Relaxed structures: AlAs0.1875P0.8125/GaAs on GaP0.875Sb0.125(001)

Each layer is strained to the substrate's lattice, and an alloy is one quasirandom cell.

Bulk AlAs0.1875P0.8125, strained in its (001) plane (AlAs0.1875P0.8125), relaxed in r2SCAN+rVV10:
{"group": "C2", "cell": {"a": 11.038, "b": 11.038, "c": 10.961, "beta": 90.0}, "sites": [["Al", "4c", 0.124, 0.6248, 0.375], ["Al", "4c", 0.1242, 0.6246, 0.874], ["Al", "4c", 0.1244, 0.3756, 0.6258], ["Al", "4c", 0.1271, 0.3781, 0.1292], ["Al", "4c", 0.1272, 0.8721, 0.621], ["Al", "4c", 0.1275, 0.8722, 0.1219], ["Al", "4c", 0.1276, 0.1277, 0.3782], ["Al", "4c", 0.1303, 0.125, 0.8749], ["As", "2a", 0, 0.2518, 0], ["As", "4c", 0.0002, 0.9991, 0.251], ["P", "2a", 0, 0.7482, 0], ["P", "2b", 0, 0.2519, 0.5], ["P", "2b", 0, 0.7482, 0.5], ["P", "4c", 0.0001, 0.5009, 0.749], ["P", "4c", 0.248, 0.4999, 0.9998], ["P", "4c", 0.2481, 0.5, 0.5001], ["P", "4c", 0.249, 0.7501, 0.2512], ["P", "4c", 0.249, 0.7499, 0.749]]}

A superlattice of the two layers (24 Al, 29 As, 24 Ga and 19 P atoms), relaxed in r2SCAN:
96
Lattice="7.805 0 0 0 7.805 0 0 0 33.7359" pbc="T T T"
Al 7.761 -0.001 0.671
Al 0.002 3.903 0.704
Al 3.9 3.914 0.687
Al 3.945 7.794 0.655
P 5.845 3.912 2.04
P 1.959 3.913 2.058
As 1.959 7.795 2.057
P 5.845 7.795 2.061
Al 1.995 1.992 3.435
Al 5.812 1.963 3.386
Al 5.85 5.841 3.425
Al 1.954 5.814 3.473
P 3.919 1.967 4.806
As 7.79 1.966 4.8
P 3.917 5.838 4.805
P 7.789 5.837 4.802
Al 3.943 7.803 6.138
Al 3.911 3.905 6.183
Al 7.797 3.941 6.217
Al 7.762 7.764 6.172
P 1.959 3.909 7.551
P 5.846 3.908 7.551
As 1.958 7.8 7.551
P 5.845 7.799 7.553
Al 1.951 1.993 8.944
Al 5.854 1.96 8.899
Al 5.848 5.845 8.907
Al 1.956 5.813 8.952
P 3.918 1.967 10.276
P 7.789 1.967 10.276
P 3.918 5.839 10.274
P 7.789 5.839 10.277
Al 7.764 0.001 11.607
Al 3.915 3.91 11.646
Al 3.943 7.799 11.597
Al 7.793 3.902 11.655
P 1.958 3.912 12.993
P 5.848 3.911 13.014
As 1.957 7.796 12.996
P 5.847 7.796 12.997
Al 5.81 1.949 14.338
Al 1.998 1.994 14.369
Al 1.953 5.812 14.408
Al 5.852 5.855 14.377
P 3.912 1.958 15.745
As 7.798 1.956 15.738
P 3.91 5.847 15.74
P 7.798 5.847 15.741
Ga 3.915 3.906 17.103
Ga 7.795 3.943 17.137
Ga 0.002 7.764 17.125
Ga 3.902 7.801 17.09
As 1.961 3.91 18.551
As 5.846 3.911 18.571
As 1.961 7.797 18.551
As 5.845 7.796 18.551
Ga 5.853 1.947 19.99
Ga 1.953 1.952 19.984
Ga 1.963 5.853 20
Ga 5.843 5.858 20.006
As 0.002 1.95 21.429
As 3.902 1.95 21.433
As 0.002 5.855 21.432
As 3.901 5.855 21.453
Ga 0.001 0.001 22.875
Ga 3.902 0.005 22.883
Ga 0 3.902 22.873
Ga 3.902 3.898 22.881
As 1.949 0.002 24.321
As 5.856 0.002 24.321
As 1.949 3.901 24.32
As 5.856 3.901 24.32
Ga 1.95 1.951 25.763
Ga 5.855 1.951 25.764
Ga 1.951 5.855 25.761
Ga 5.854 5.854 25.763
As 0.001 1.95 27.204
As 3.901 1.95 27.204
As 0.001 5.855 27.204
As 3.901 5.855 27.204
Ga -0.001 0.001 28.647
Ga 3.903 0 28.649
Ga 0.004 3.901 28.641
Ga 3.898 3.902 28.643
As 1.95 0.002 30.09
As 5.855 0.002 30.091
As 1.949 3.901 30.09
As 5.855 3.901 30.071
Ga 1.95 1.95 31.536
Ga 5.854 1.963 31.524
Ga 5.859 5.842 31.517
Ga 1.946 5.855 31.529
As 3.909 1.96 32.976
As 7.798 1.96 32.979
As 3.909 5.845 32.955
As 7.798 5.845 32.977
